Relaxed point defects in ZnInTeAs (Pmn21)

Each is one defect in a periodic cell, named by the atoms that it adds and removes. Nearby atoms may have rearranged, and its site needn't be the most stable one. Unless it was free, the lattice is the bulk crystal's, which may come from another functional.

One Te vacancy (As16In16Te15Zn16), relaxed in r2SCAN+rVV10:
63
Lattice="0 0 -12.1717 8.596 -8.6029 6.0858 -8.596 -8.6029 -6.0858" pbc="T T T"
Te -6.443 -7.571 -16.631
Zn -6.444 -9.761 -15.118
Te -4.284 -9.624 -13.563
As -4.264 -5.49 -13.387
Zn 0.011 -16.038 -12.108
Zn -4.177 -7.484 -11.973
Zn -0.074 -7.463 -12.045
In -0.017 -11.948 -11.908
In -0.032 -3.357 -11.902
In -4.244 -11.902 -11.833
Te -6.419 -7.56 -10.538
Te 2.143 -7.531 -10.535
As 2.157 -11.856 -10.418
As -2.189 -3.182 -10.421
As 2.113 -3.156 -10.401
As -2.088 -11.746 -10.323
Te -2.055 -7.784 -10.335
Zn 2.548 -9.788 -9.34
Zn -6.381 -9.754 -9.043
In -2.09 -13.938 -8.88
In -2.186 -5.322 -8.91
In 2.145 -13.925 -8.767
In 2.198 -5.222 -8.805
Zn -1.74 -10.108 -8.499
Te -4.222 -9.66 -7.486
Te 4.333 -9.627 -7.478
As -4.379 -5.424 -7.477
Te -0.005 -0.975 -7.495
As -0.017 -5.402 -7.408
As 4.372 -5.376 -7.368
As -0.009 -13.937 -7.304
In -0.238 -11.374 -6.422
Zn -4.35 -7.415 -6.085
Zn 0.019 -15.96 -5.988
Zn 4.318 -7.382 -6.038
In 4.211 -11.957 -5.774
In -4.306 -11.939 -5.758
In 0.012 -3.291 -5.823
Zn -0.021 -7.056 -5.714
As 1.901 -11.668 -4.582
Te -2.214 -7.574 -4.458
Te 2.178 -7.571 -4.457
Te 6.447 -7.626 -4.484
As -2.067 -11.729 -4.437
As -2.15 -3.155 -4.338
As 2.159 -3.153 -4.316
Zn -2.162 -9.829 -2.967
Zn 2.125 -9.845 -3.02
In 2.056 -13.735 -2.928
Zn 6.44 -9.805 -2.945
In -2.103 -13.802 -2.847
In -2.159 -5.243 -2.75
In 2.168 -5.247 -2.733
Te 0.001 -9.631 -1.42
Te 4.262 -9.647 -1.434
Te 0.041 -1.041 -1.419
As 0.006 -14.04 -1.311
As -0.005 -5.478 -1.27
As 4.333 -5.429 -1.286
Zn 4.301 -7.433 0.054
In 4.308 -11.981 0.232
Te 6.448 -7.566 1.621
Zn 6.49 -9.757 3.114
